Relaxed crystal structures

Hf9Ga2C6 (P-31m), relaxed in r2SCAN:
{"group": "P-31m", "cell": {"a": 5.712, "c": 9.277}, "sites": [["Hf", "1a", 0, 0, 0], ["Hf", "2c", "1/3", "2/3", 0], ["Hf", "6k", 0.3364, 0, 0.2757], ["C", "6k", 0.6642, 0, 0.1489], ["Ga", "2d", "1/3", "2/3", 0.5]]}

Nb9Ga4C6 (P-31m), relaxed in r2SCAN:
{"group": "P-31m", "cell": {"a": 5.424, "c": 11.798}, "sites": [["Nb", "1a", 0, 0, 0], ["Nb", "2c", "1/3", "2/3", 0], ["Nb", "6k", 0.3343, 0, 0.2127], ["C", "6k", 0.6634, 0, 0.1143], ["Ga", "4h", "1/3", "2/3", 0.3964]]}

Ti4GaC2 (R-3m), relaxed in r2SCAN:
{"group": "R-3m", "cell": {"a": 6.147, "c": 18.944}, "sites": [["Ti", "6c", 0, 0, 0.1052], ["Ti", "18h", 0.4996, 0.5004, 0.107], ["Ga", "6c", 0, 0, 0.333], ["C", "3b", 0, 0, 0.5], ["C", "9d", 0.5, 0, 0.5]]}

Ti4GaC2 (Pmma), relaxed in r2SCAN:
{"group": "Pmma", "cell": {"a": 12.5, "b": 3.092, "c": 5.398}, "sites": [["Ti", "4i", 0.0913, 0, 0.3367], ["Ti", "4j", 0.087, 0.5, 0.8299], ["Ga", "2e", 0.25, 0, 0.6785], ["C", "2a", 0, 0, 0], ["C", "2d", 0, 0.5, 0.5]]}

Hf10Ga3C6 (Pm), relaxed in r2SCAN:
{"group": "Pm", "cell": {"a": 5.72, "b": 3.294, "c": 16.176, "beta": 96.8}, "sites": [["Ga", "1a", 0, 0, 0], ["Hf", "1a", 0.3786, 0, 0.1248], ["Hf", "1b", 0.8771, 0.5, 0.1265], ["C", "1a", 0.7358, 0, 0.1984], ["C", "1b", 0.2362, 0.5, 0.1968], ["Hf", "1a", 0.0982, 0, 0.2846], ["Hf", "1b", 0.598, 0.5, 0.2842], ["C", "1a", 0.4603, 0, 0.3703], ["C", "1b", 0.9601, 0.5, 0.3704], ["Hf", "1a", 0.8179, 0, 0.443], ["Hf", "1b", 0.3179, 0.5, 0.443], ["Ga", "1a", 0.1986, 0, 0.5825], ["Ga", "1b", 0.6977, 0.5, 0.5827], ["Hf", "1a", 0.9124, 0, 0.7204], ["Hf", "1b", 0.4112, 0.5, 0.7211], ["C", "1a", 0.6046, 0, 0.7976], ["C", "1b", 0.1042, 0.5, 0.7995], ["Hf", "1a", 0.2973, 0, 0.8764], ["Hf", "1b", 0.7947, 0.5, 0.8742]]}

Zr9Ga2C6 (P-31m), relaxed in r2SCAN:
{"group": "P-31m", "cell": {"a": 5.811, "c": 9.358}, "sites": [["Zr", "1a", 0, 0, 0], ["Zr", "2c", "1/3", "2/3", 0], ["Zr", "6k", 0.3363, 0, 0.2773], ["C", "6k", 0.6638, 0, 0.1503], ["Ga", "2d", "1/3", "2/3", 0.5]]}

Zr8Ga3C6 (P2/m), relaxed in r2SCAN:
{"group": "P2/m", "cell": {"a": 5.876, "b": 3.377, "c": 12.503, "beta": 90.22}, "sites": [["Zr", "2m", 0.1673, 0, 0.3958], ["Zr", "2m", 0.4969, 0, 0.1815], ["Zr", "2n", 0.0011, 0.5, 0.8114], ["Zr", "2n", 0.3356, 0.5, 0.6057], ["Ga", "1a", 0, 0, 0], ["Ga", "2n", 0.3039, 0.5, 0.9946], ["C", "1f", 0, 0.5, 0.5], ["C", "1g", 0.5, 0, 0.5], ["C", "2m", 0.1714, 0, 0.7195], ["C", "2n", 0.334, 0.5, 0.2803]]}

Zr9Ga2C6 (C2/m), relaxed in r2SCAN:
{"group": "C2/m", "cell": {"a": 17.443, "b": 3.349, "c": 9.357, "beta": 90.52}, "sites": [["Zr", "2a", 0, 0, 0], ["Zr", "4i", 0.3338, 0, 0.0013], ["Zr", "4i", 0.1135, 0, 0.2755], ["Zr", "4i", 0.4461, 0, 0.2809], ["Zr", "4i", 0.7785, 0, 0.2759], ["C", "4i", 0.222, 0, 0.1472], ["C", "4i", 0.5557, 0, 0.1497], ["C", "4i", 0.8912, 0, 0.1545], ["Ga", "4i", 0.3353, 0, 0.4998]]}

Zr9Ga2C6 (C2/m), relaxed in r2SCAN:
{"group": "C2/m", "cell": {"a": 5.779, "b": 10.007, "c": 9.756, "beta": 101.48}, "sites": [["Ga", "4g", 0, 0.3353, 0], ["Zr", "4i", 0.7384, 0, 0.2297], ["Zr", "8j", 0.7441, 0.3311, 0.2276], ["C", "4i", 0.1155, 0, 0.346], ["C", "8j", 0.1181, 0.3332, 0.3563], ["Zr", "2d", 0, 0.5, 0.5], ["Zr", "4h", 0, 0.1672, 0.5]]}

Zr9Ga2C6 (P-3m1), relaxed in r2SCAN:
{"group": "P-3m1", "cell": {"a": 3.345, "c": 27.588}, "sites": [["Zr", "1a", 0, 0, 0], ["C", "2d", "2/3", "1/3", 0.0513], ["Zr", "2d", "1/3", "2/3", 0.0942], ["Ga", "2c", 0, 0, 0.1765], ["Zr", "2d", "1/3", "2/3", 0.259], ["C", "2d", "2/3", "1/3", 0.3017], ["Zr", "2c", 0, 0, 0.3529], ["C", "2d", "1/3", "2/3", 0.4041], ["Zr", "2d", "2/3", "1/3", 0.4467]]}

Zr9Ga2C6 (P2/m), relaxed in r2SCAN:
{"group": "P2/m", "cell": {"a": 5.774, "b": 3.34, "c": 27.707, "beta": 90.2}, "sites": [["Zr", "1a", 0, 0, 0], ["Zr", "1e", 0.5, 0.5, 0], ["C", "2m", 0.6674, 0, 0.0511], ["C", "2n", 0.1677, 0.5, 0.0511], ["Zr", "2m", 0.3349, 0, 0.0939], ["Zr", "2n", 0.8347, 0.5, 0.0937], ["Ga", "2m", 0.0007, 0, 0.1764], ["Ga", "2n", 0.5046, 0.5, 0.1762], ["Zr", "2m", 0.3378, 0, 0.2578], ["Zr", "2n", 0.834, 0.5, 0.2589], ["C", "2m", 0.6728, 0, 0.3022], ["C", "2n", 0.1703, 0.5, 0.3031], ["Zr", "2m", 0.0138, 0, 0.3502], ["Zr", "2n", 0.4934, 0.5, 0.3527], ["C", "2m", 0.3368, 0, 0.402], ["Zr", "2m", 0.6596, 0, 0.4534], ["Zr", "2n", 0.1754, 0.5, 0.452], ["C", "1c", 0, 0, 0.5], ["C", "1h", 0.5, 0.5, 0.5]]}
